Relaxed structures: amorphous Ta35Ti7Te58 oxide

A learned potential made each cell by melting and quenching, and DFT then relaxed it at 0 K.

A cell of the glass, with its volume free (O70Ta12Te18Ti2), relaxed in r2SCAN+rVV10:
102
Lattice="11.5165 0 0 0 11.5165 0 0 0 11.5165" pbc="T T T"
Ta 5.31 0.746 0.183
O 0.025 1.12 0.211
Ta 11.304 3.06 0.193
Te 9.312 5.915 0.268
Te 3.446 3.895 0.445
O 11.007 5.132 0.371
O 2.432 6.219 0.608
O 9.407 2.91 0.695
O 4.177 2.214 0.834
O 7.005 1.507 1.003
O 5.184 4.903 1.225
Te 1.111 7.1 1.563
O 0.097 10.301 1.602
Te 7.751 3.049 1.715
O 4.85 11.313 1.814
Te 5.172 6.598 1.989
O 9.684 6.907 1.964
Te 3.56 9.843 1.973
O 0.183 3.146 2.2
O 2.893 3.928 2.302
O 7.799 9.275 2.273
O 7.019 6.55 2.411
O 2.294 8.148 2.567
Te 0.671 0.129 2.79
O 0.913 5.842 3.042
O 8.718 2.103 3.104
O 6.074 3.117 3.125
O 2.427 10.905 3.134
Ta 8.48 7.642 3.197
O 4.725 9.137 3.252
Te 1.335 3.969 3.405
Te 6.898 10.358 3.594
O 4.585 6.075 3.682
O 9.87 8.563 4.114
O 11.376 10.909 4.317
O 8.524 10.962 4.424
O 7.064 8.673 4.536
O 1.378 1.684 4.629
O 10.523 3.911 4.609
O 8.527 6.346 4.704
Te 9.507 2.385 4.848
Ta 5.638 3.204 4.865
Te 3.592 7.363 5.06
O 3.798 3.421 5.176
O 5.745 1.371 5.273
O 7.938 3.357 5.376
Ta 9.978 9.975 5.392
O 6.142 4.994 5.556
O 3.341 0.005 5.789
O 3.207 5.748 5.99
Ta 7.883 5.288 6.097
O 5.142 7.722 6.06
O 5.948 10.443 6.072
Te 1.685 0.845 6.263
Te 11.461 5.634 6.309
O 11.407 9.086 6.356
O 2.487 8.164 6.524
Ta 6.732 8.691 6.6
O 8.611 9.164 6.571
O 1.086 4.226 6.747
O 10.078 11.464 6.705
Te 4.993 0.388 6.857
Ta 3.161 4.08 6.976
O 9.802 5.01 7.058
O 2.539 2.218 7.27
O 7.419 6.824 7.273
O 9.798 2.357 7.558
O 4.913 3.471 7.595
O 6.972 1.427 7.663
Ta 1.117 8.605 7.689
O 0.294 6.709 7.825
O 7.496 4.396 7.89
Te 9.411 0.643 8.317
O 1.812 10.248 8.271
O 4.329 10.514 8.285
O 6.514 9.203 8.374
O 2.946 5.153 8.64
O 5.149 6.699 8.564
Ta 6.413 2.795 8.777
Ti 9.425 3.794 8.83
Ta 6.878 5.963 9.147
Te 9.545 8.133 9.239
O 11.178 9.018 9.153
O 11.052 0.414 9.252
O 2.491 7.976 9.253
O 8.197 2.745 9.657
O 8.857 5.482 9.715
Te 3.67 6.536 9.743
Ta 3.239 10.018 9.679
O 10.831 3.425 9.87
O 5.497 1.815 10.045
O 6.07 4.569 10
O 8.576 9.557 9.951
Ti 6.552 9.207 10.19
O 4.637 8.794 10.41
O 7.078 7.335 10.482
O 1.528 10.318 10.85
O 3.815 11.413 10.813
O 10.047 7.506 11.007
O 6.428 10.776 11.031
Te 11.275 10.857 11.053
O 1.65 3.28 11.463

A cell of the glass, with its volume free (O70Ta12Te18Ti2), relaxed in r2SCAN+rVV10:
102
Lattice="11.4503 0 0 0 11.4503 0 0 0 11.4503" pbc="T T T"
O 6.272 4.606 0.032
O 8.517 6.214 0.011
Ta 6.51 0.382 0.082
O 2.513 9.109 0.148
O 8.389 0.672 0.307
Ta 2.517 7.11 0.343
Te 8.292 8.08 0.403
O 1.77 0.064 0.542
O 1.652 5.419 0.476
Te 9.508 2.252 0.584
O 6.095 2.196 0.833
O 11.128 3.725 1.047
O 10.872 6.366 1.438
O 11.434 9.608 1.417
O 4.034 6.933 1.475
O 6.736 8.161 1.496
O 8.307 3.331 1.552
Te 1.821 10.007 1.713
O 6.614 11.056 1.939
O 10.496 1.514 2.03
O 4.455 3.758 2.088
O 1.561 7.755 2.108
Ta 6.405 3.726 2.224
O 9.226 8.198 2.177
O 2.175 2.612 2.285
O 6.326 5.689 2.448
O 4.185 0.561 2.553
Ta 11.079 7.915 2.572
Ti 0.501 2.93 2.681
O 4.572 9.254 2.676
Ta 5.42 7.315 2.757
Te 5.398 10.816 3.321
Ta 3.845 2.393 3.401
O 5.835 2.402 3.526
O 0.686 4.406 3.707
Te 2.64 5.531 3.737
O 8.503 1.807 3.845
O 7.514 4.204 3.927
Te 8.882 5.788 3.877
O 0.113 9.176 4.03
Te 10.032 0.71 4.112
O 2.359 0.931 4.13
O 10.662 6.694 4.097
O 4.278 6.546 4.165
O 11.392 1.973 4.285
O 6.433 8.06 4.328
O 3.267 3.913 4.495
O 9.734 4.348 4.851
O 1.752 6.115 5.301
Ta 8.091 2.991 5.39
O 4.201 1.824 5.538
Ti 0.087 5.134 5.517
O 8.317 6.513 5.543
Te 2.147 0.764 5.934
Te 0.547 9.064 5.896
O 0.562 10.995 5.879
O 9.541 1.124 5.969
O 6.338 3.771 5.971
Te 6.178 7.344 6.079
O 3.212 10.654 6.126
O 7.124 1.522 6.331
O 10.173 9.024 6.395
O 4.763 8.581 6.47
O 0.397 3.894 6.67
Te 7.989 11.25 6.696
O 10.718 6.354 6.754
O 7.511 8.404 6.942
Te 5.128 2.741 6.97
O 8.814 3.601 7.111
O 3.981 4.246 7.129
Ta 9.279 7.399 7.27
O 5.976 11.031 7.346
Ta 4.44 10.143 7.6
O 1.133 9.044 8.18
O 8.614 0.014 8.365
O 8.273 6.242 8.413
Te 0.981 2.949 8.479
Te 3.833 5.671 8.625
O 5.65 6.118 8.693
O 10.63 2.384 8.832
Te 8.731 2.743 8.788
O 3.42 11.315 8.802
O 10.01 8.096 8.977
O 6.581 3.807 9.11
O 4.826 9.003 9.082
O 0.976 4.438 9.557
Te 0.076 8.984 9.693
O 1.445 1.514 9.823
O 3.968 4.209 9.805
O 6.175 1.427 9.946
O 8.891 4.256 9.947
Ta 7.282 5.606 9.91
O 3.578 6.84 10.283
Ta 2.918 0.581 10.542
O 6.742 7.512 10.473
Ta 5.418 3.133 10.576
O 0.753 7.417 10.55
O 6.878 10.031 10.767
Te 5.3 8.942 10.886
O 3.802 2.092 11.035
Te 11.281 5.298 11.347
O 4.62 10.997 11.258

A cell of the glass, with its volume free (O67Ta10Te18Ti3), relaxed in r2SCAN+rVV10:
98
Lattice="11.3743 0 0 0 11.3743 0 0 0 11.3743" pbc="T T T"
O 7.096 3.357 0.061
O 7.866 6.8 0.144
O 4.134 3.601 0.29
O 1.08 0.205 0.679
O 1.292 3.2 0.732
O 1.33 8.017 0.807
Ta 6.047 7.268 0.895
Te 10.503 0.21 0.957
Te 2.883 2.371 1.118
Ti 5.765 4.16 1.056
O 4.228 7.35 1.426
O 10.63 9.789 1.471
Ta 2.429 6.516 1.596
O 4.796 10.583 1.561
O 8.333 11.125 1.581
O 0.644 5.695 1.898
O 6.313 5.623 2.202
Te 7.03 0.872 2.269
Te 1.112 9.13 2.341
O 6.795 8.074 2.442
O 5.359 3.198 2.566
O 3.273 4.97 2.586
O 10.737 0.925 2.667
O 8.932 6.054 2.728
O 10.299 3.719 2.904
Ti 10.606 5.499 3.086
O 2.277 7.704 3.118
O 11.04 7.993 3.238
Te 4.95 9.775 3.239
O 8.134 1.867 3.394
O 6.32 11.117 3.726
Ta 7.395 6.647 3.762
O 3.357 10.51 3.91
Ta 10.033 2.184 4.04
O 3.344 2.401 4.044
Te 4.206 4.077 3.978
Te 10.03 9.266 4.332
O 8.514 8.015 4.435
O 0.871 9.768 4.638
O 0.434 2.411 4.806
O 10.782 5.625 4.907
O 5.786 7.141 4.876
O 2.429 4.403 5.147
O 7.686 5.288 5.206
O 9.779 0.531 5.271
O 9.29 3.218 5.46
Ta 2.104 2.455 5.639
O 3.213 8.205 5.633
Te 2.109 6.495 5.697
Ta 2.403 10.102 5.664
O 2.142 0.581 5.872
O 10.345 8.751 6.078
Ta 9.607 5.005 6.281
O 3.879 5.941 6.395
O 4.46 10.323 6.379
O 4.034 2.439 6.594
Te 5.06 7.482 6.632
Te 6.468 4.352 6.88
O 7.198 8.946 6.873
Te 8.996 0.899 6.963
O 9.044 6.677 7.019
O 1.618 9.507 7.333
O 1.398 6.703 7.403
Te 5.969 10.781 7.352
O 1.686 2.916 7.492
O 10.827 4.392 7.474
O 6.223 6.096 7.506
Ta 8.946 8.524 7.492
O 10.501 1.658 7.71
O 8.19 4.127 7.693
O 9.168 10.558 7.704
Te 3.845 2.13 8.441
O 2.761 0.571 8.516
O 5.349 0.975 8.472
Ti 0.188 2.963 8.53
O 6.036 3.714 8.726
O 10.671 8.234 8.658
Te 1.159 8.376 8.788
O 5.555 9.755 8.87
O 4.074 7.235 9.06
O 7.908 1.512 9.308
O 8.269 8.108 9.295
Ta 7.78 3.228 9.633
O 0.701 10.072 9.719
O 0.651 1.631 9.792
O 0.788 4.367 9.756
Te 3.923 5.584 9.801
O 9.689 3.534 9.98
Ta 1.775 0.162 10.171
O 10.342 6.185 10.484
O 3.287 10.038 10.511
Te 5.081 10.454 10.703
Te 9.315 7.755 10.818
O 3.276 1.285 10.993
O 5.447 5.682 11.069
O 2.622 5.97 11.118
Te 11.002 4.441 11.185
O 5.869 8.799 11.174

A cell of the glass, with its volume free (O70Ta12Te18Ti2), relaxed in r2SCAN+rVV10:
102
Lattice="11.5667 0 0 0 11.5667 0 0 0 11.5667" pbc="T T T"
Te 10.366 5.921 0.039
Ta 5.658 0.471 0.11
O 4.139 1.689 0.159
O 3.463 8.097 0.328
Ta 9.076 9.06 0.515
O 9.149 11.038 0.6
O 7.441 4.827 0.815
O 5.715 6.67 0.764
Ta 5.366 8.587 0.827
O 10.747 3.637 0.926
O 7.252 8.989 0.99
O 4.961 10.525 0.982
O 1.579 2.762 1.062
O 1.259 11.33 1.119
Te 7.895 3.046 1.208
O 4.331 4.061 1.217
O 1.876 6.18 1.249
O 10.945 9.394 1.262
Ti 3.252 2.596 1.716
O 6.685 0.768 1.778
Ta 5.693 5.201 1.891
O 9.212 7.673 2.087
Te 11.143 11.077 2.121
Te 2.65 10.672 2.385
O 3.315 0.91 2.521
O 6.492 3.226 2.492
O 5.155 8.685 2.849
Te 11.115 3.81 2.858
O 4.209 6.081 2.907
O 9.236 4.036 3.118
Te 2.347 6.101 3.106
O 10.8 2.012 3.324
O 3.082 3.367 3.547
O 6.727 5.745 3.482
O 1.015 10.658 3.478
Te 6.325 1.11 3.614
O 2.133 7.91 3.555
O 9.837 9.973 3.705
Te 9.374 8.179 3.893
O 8.129 1.388 3.98
O 11.218 7.487 4.046
O 6.44 10.849 4.106
O 3.561 10.591 4.243
Ta 5.24 9.377 4.591
Ta 9.478 2.677 4.889
O 5.467 3.641 5.056
O 10.874 3.828 5.164
Ta 6.89 5.127 5.217
Te 0.844 8.509 5.217
Ta 3.693 3.505 5.341
O 3.169 5.421 5.295
O 3.925 8.144 5.485
O 6.63 8.515 5.478
O 3.529 1.612 5.625
O 8.016 3.616 5.638
O 8.188 6.266 5.949
O 9.736 1.333 6.248
Te 3.045 11.406 6.155
O 1.537 7.128 6.323
O 10.656 8.602 6.253
O 5.648 6.023 6.353
O 4.746 10.653 6.392
Te 3.518 6.77 6.646
Te 8.545 11.489 6.729
Ti 7.101 7.469 7.074
O 3.695 4.031 7.366
O 8.4 8.731 7.499
O 7.254 1.016 7.578
O 0.978 9.783 7.801
O 3.049 0.674 7.996
O 5.572 7.994 7.968
Te 10.219 8.569 8.139
O 10.336 6.659 8.185
O 9.585 11.079 8.197
Te 9.064 5.14 8.356
O 7.66 6.336 8.558
O 3.424 9.183 8.683
O 7.515 3.739 8.767
Te 5.234 9.677 8.847
O 5.157 2.318 9.099
Te 4.389 4.356 9.106
Ta 7.212 2.009 9.305
Te 1.647 10.065 9.487
Ta 3.413 1.402 9.685
O 9.025 1.616 9.673
O 3.252 5.968 9.818
O 2.999 3.381 9.872
O 11.339 10.654 10.047
O 9.536 4.85 10.24
O 1.249 8.317 10.183
O 8.84 9.671 10.224
O 4.377 11.384 10.17
O 6.894 0.154 10.3
O 1.646 1.284 10.349
Ta 9.691 11.431 10.309
O 5.599 8.844 10.493
O 0.46 5.916 10.736
O 9.714 7.557 10.945
Ta 2.234 6.93 11.049
Te 0.372 2.6 11.098
O 6.734 2.442 11.287
O 10.797 1.204 11.539
